Relaxed crystal structures

Zn3N2 (Ia-3), relaxed in r2SCAN:
{"group": "Ia-3", "cell": {"a": 9.716}, "sites": [["Zn", "48e", 0.0997, 0.1484, 0.6234], ["N", "8a", 0, 0, 0], ["N", "24d", 0.2706, 0, 0.25]]}
